Relaxed structures: I4/mmm Pt2Si(112) on P63mc ZnO(11-20)

4 cells of Pt2Si(112) on 3 of ZnO(11-20), with [1-10] along [1-100]; the film is strained by +0.5% and −4.3% in the plane and +2.3% along its normal. The learned potential PET-MAD placed the film on the substrate, for up to three pairs of terminations. DFT then relaxed up to 6 Å on each side of the interface, with the rest of the substrate held and the rest of the film rigid, and the same atoms of each slab alone.

The strained slab of I4/mmm Pt2Si(112) alone (48 Pt and 24 Si atoms), relaxed in r2SCAN+rVV10:
72
Lattice="0 5.5981 0 -15.6056 0 0 0 0 24" pbc="T T F"
Si -11.903 4.956 6.787
Si -8.002 4.956 6.787
Si -4.1 4.956 6.787
Si -0.199 4.956 6.787
Pt -13.854 0.731 6.91
Pt -9.952 0.731 6.91
Pt -6.051 0.731 6.91
Pt -2.15 0.731 6.91
Pt -13.854 3.583 6.908
Pt -9.952 3.583 6.908
Pt -6.051 3.583 6.908
Pt -2.15 3.583 6.908
Pt -11.9 0.747 8.93
Pt -7.999 0.747 8.93
Pt -4.098 0.747 8.93
Pt -0.196 0.747 8.93
Si -13.851 2.158 8.858
Si -9.95 2.158 8.858
Si -6.048 2.158 8.858
Si -2.147 2.158 8.858
Pt -11.9 3.569 8.93
Pt -7.999 3.569 8.93
Pt -4.097 3.569 8.93
Pt -0.196 3.569 8.93
Pt -13.847 0.775 10.966
Pt -9.945 0.775 10.966
Pt -6.044 0.775 10.966
Pt -2.142 0.775 10.966
Pt -13.847 3.539 10.966
Pt -9.945 3.539 10.966
Pt -6.044 3.539 10.966
Pt -2.142 3.539 10.966
Si -11.896 4.956 10.953
Si -7.994 4.956 10.953
Si -4.093 4.956 10.953
Si -0.192 4.956 10.953
Pt -11.891 0.74 13.019
Pt -7.99 0.74 13.019
Pt -4.088 0.74 13.019
Pt -0.187 0.74 13.019
Si -13.845 2.157 13.034
Si -9.943 2.157 13.034
Si -6.042 2.157 13.034
Si -2.14 2.157 13.034
Pt -11.891 3.574 13.018
Pt -7.989 3.574 13.018
Pt -4.088 3.574 13.018
Pt -0.186 3.574 13.018
Pt -13.815 0.768 15.053
Pt -9.914 0.768 15.053
Pt -6.013 0.768 15.053
Pt -2.111 0.768 15.053
Pt -13.815 3.546 15.05
Pt -9.914 3.546 15.05
Pt -6.013 3.546 15.05
Pt -2.111 3.546 15.05
Si -11.868 4.957 15.152
Si -7.966 4.957 15.152
Si -4.065 4.957 15.152
Si -0.164 4.957 15.152
Pt -11.85 0.771 17.097
Pt -7.949 0.771 17.097
Pt -4.047 0.771 17.097
Pt -0.146 0.771 17.097
Pt -11.851 3.541 17.094
Pt -7.949 3.541 17.094
Pt -4.048 3.541 17.094
Pt -0.146 3.541 17.094
Si -13.803 2.158 17.181
Si -9.901 2.158 17.181
Si -6 2.158 17.181
Si -2.099 2.158 17.181
